Relaxed surfaces of HfZr3C4 (Pm-3m)

Miller indices refer to the conventional cell with roughly a = 4.7 Å. A slab's termination, or an adsorbate's site, needn't be the most stable one. Unless it was free, the lattice is the bulk crystal's, which may come from another functional.

A (100) slab (12 C, 3 Hf and 9 Zr atoms), relaxed in r2SCAN with the first 8 atoms held:
24
Lattice="4.6938 0 0 0 4.6938 0 0 0 26.7346" pbc="T T F"
Hf 0 0 12.194
C 2.347 0 12.194
C 0 2.347 12.194
Zr 2.347 2.347 12.194
C 0 0 14.541
Zr 2.347 0 14.541
Zr 0 2.347 14.541
C 2.347 2.347 14.541
C 2.347 0 7.516
C 0 2.347 7.516
Hf 0 0 7.617
Zr 2.347 2.347 7.568
C 0 0 9.834
C 2.347 2.347 9.825
Zr 2.347 0 9.869
Zr 0 2.347 9.869
Hf 0 0 16.867
C 2.347 0 16.904
C 0 2.347 16.904
Zr 2.347 2.347 16.867
Zr 2.347 0 19.147
Zr 0 2.347 19.147
C 0 0 19.188
C 2.347 2.347 19.223

A (310) slab (28 C, 7 Hf and 21 Zr atoms), relaxed in r2SCAN with the first 20 atoms held:
56
Lattice="4.6938 0 0 0 14.8432 0 0 0 25.3903" pbc="T T F"
Hf 0 1.484 11.211
C 2.347 1.484 11.211
Zr 0 8.906 11.211
C 2.347 8.906 11.211
C 0 6.679 11.953
Zr 2.347 6.679 11.953
C 0 14.101 11.953
Zr 2.347 14.101 11.953
Zr 0 4.453 12.695
C 2.347 4.453 12.695
Hf 0 11.875 12.695
C 2.347 11.875 12.695
C 0 2.226 13.437
Zr 2.347 2.226 13.437
C 0 9.648 13.437
Zr 2.347 9.648 13.437
Zr 0 0 14.179
C 2.347 0 14.179
Hf 0 7.422 14.179
C 2.347 7.422 14.179
C 0 12.361 7.581
Zr 2.347 12.363 7.565
Zr 0 2.813 8.308
C 2.347 2.803 8.298
C 2.347 10.357 8.281
Hf 0 10.34 8.393
C 0 0.831 9.049
C 0 8.146 9.014
Zr 2.347 0.782 9.085
Zr 2.347 8.167 9.061
C 2.347 13.339 9.564
Zr 0 13.356 9.607
Hf 0 6.037 9.836
C 2.347 6.029 9.763
C 0 3.761 10.318
Zr 2.347 3.773 10.345
C 0 11.117 10.493
Zr 2.347 11.122 10.53
C 0 5.213 14.904
Zr 2.347 5.204 14.862
Zr 2.347 12.56 15.044
C 0 12.578 15.065
Zr 0 10.295 15.587
C 2.347 10.287 15.631
Hf 0 2.969 15.759
C 2.347 2.983 15.798
Zr 2.347 0.706 16.313
Zr 2.347 8.144 16.314
C 0 8.158 16.349
C 0 0.676 16.359
Zr 0 5.972 17.037
Hf 0 13.534 17.039
C 2.347 5.942 17.125
C 2.347 13.519 17.098
C 0 3.904 17.785
Zr 2.347 3.918 17.807

A (310) slab (28 C, 7 Hf and 21 Zr atoms), relaxed in r2SCAN with the first 24 atoms held:
56
Lattice="4.6938 0 0 0 14.8432 0 0 0 24.6481" pbc="T T F"
C 0 6.679 10.469
Zr 2.347 6.679 10.469
C 0 14.101 10.469
Zr 2.347 14.101 10.469
Zr 0 4.453 11.211
C 2.347 4.453 11.211
Hf 0 11.875 11.211
C 2.347 11.875 11.211
C 0 2.226 11.953
Zr 2.347 2.226 11.953
C 0 9.648 11.953
Zr 2.347 9.648 11.953
Zr 0 0 12.695
C 2.347 0 12.695
Hf 0 7.422 12.695
C 2.347 7.422 12.695
C 0 5.195 13.437
Zr 2.347 5.195 13.437
C 0 12.617 13.437
Zr 2.347 12.617 13.437
Hf 0 2.969 14.179
C 2.347 2.969 14.179
Zr 0 10.39 14.179
C 2.347 10.39 14.179
C 0 7.924 7.546
Zr 2.347 7.928 7.535
Zr 2.347 0.546 7.557
C 0 0.561 7.574
C 2.347 5.916 8.272
Zr 0 13.335 8.343
C 2.347 13.358 8.259
Hf 0 5.904 8.379
C 0 3.768 9.021
C 0 11.206 9.049
Zr 2.347 3.776 9.062
Zr 2.347 11.202 9.068
C 2.347 8.902 9.533
Hf 0 1.501 9.609
C 2.347 1.479 9.566
Zr 0 8.922 9.587
C 0 0.735 15.092
Zr 2.347 0.721 15.051
C 0 8.171 15.092
Zr 2.347 8.15 15.056
Hf 0 13.285 15.546
Zr 0 5.866 15.581
C 2.347 5.871 15.625
C 2.347 13.299 15.624
Zr 2.347 3.738 16.304
Zr 2.347 11.178 16.318
C 0 3.705 16.359
C 0 11.16 16.378
Zr 0 1.688 17.096
C 2.347 1.686 17.101
Hf 0 9.141 17.056
C 2.347 9.114 17.11

A (110) slab (16 C, 4 Hf and 12 Zr atoms), relaxed in r2SCAN:
32
Lattice="4.6938 0 0 0 6.6381 0 0 0 28.2762" pbc="T T F"
C 0 4.944 7.695
Zr 2.347 4.948 7.683
C 2.347 6.546 9.129
C 2.347 3.392 9.158
Zr 0 6.548 9.205
Hf 0 3.429 9.265
C 0 1.663 10.731
Zr 2.347 1.664 10.716
C 0 4.993 10.832
Zr 2.347 4.99 10.899
Hf 0 0.015 12.489
C 2.347 0.002 12.471
Zr 0 3.316 12.499
C 2.347 3.325 12.474
C 0 1.664 14.124
Zr 2.347 1.665 14.114
C 0 4.983 14.153
Zr 2.347 4.984 14.162
C 2.347 0.006 15.802
Hf 0 3.334 15.787
C 2.347 3.321 15.805
Zr 0 6.635 15.777
C 0 1.674 17.445
Zr 2.347 1.671 17.378
C 0 4.982 17.545
Zr 2.347 4.983 17.56
Hf 0 0.11 19.011
C 2.347 0.073 19.118
Zr 0 3.229 19.072
C 2.347 3.227 19.147
C 0 1.625 20.582
Zr 2.347 1.629 20.593

A (210) slab (20 C, 5 Hf and 15 Zr atoms), relaxed in r2SCAN with the first 16 atoms held:
40
Lattice="4.6938 0 0 0 10.4958 0 0 0 24.4462" pbc="T T F"
Hf 0 2.099 10.649
C 2.347 2.099 10.649
C 0 7.347 10.649
Zr 2.347 7.347 10.649
C 0 0 11.698
Zr 2.347 0 11.698
Zr 0 5.248 11.698
C 2.347 5.248 11.698
C 0 3.149 12.748
Zr 2.347 3.149 12.748
Hf 0 8.397 12.748
C 2.347 8.397 12.748
Zr 0 1.05 13.797
C 2.347 1.05 13.797
C 0 6.297 13.797
Zr 2.347 6.297 13.797
Zr 0 3.016 7.586
C 2.347 3.012 7.577
C 0 8.229 7.585
Zr 2.347 8.233 7.576
Zr 2.347 1.12 8.644
C 0 1.16 8.595
C 2.347 6.383 8.582
Hf 0 6.367 8.678
C 2.347 9.442 9.445
C 0 4.206 9.463
Zr 2.347 4.225 9.491
Zr 0 9.468 9.48
Hf 0 4.169 14.942
C 2.347 4.188 14.973
C 0 9.44 14.978
Zr 2.347 9.417 14.957
Zr 2.347 2.03 15.808
Zr 0 7.266 15.808
C 0 2.01 15.865
C 2.347 7.232 15.877
Hf 0 0.141 16.813
C 0 5.352 16.843
C 2.347 0.126 16.873
Zr 2.347 5.363 16.856
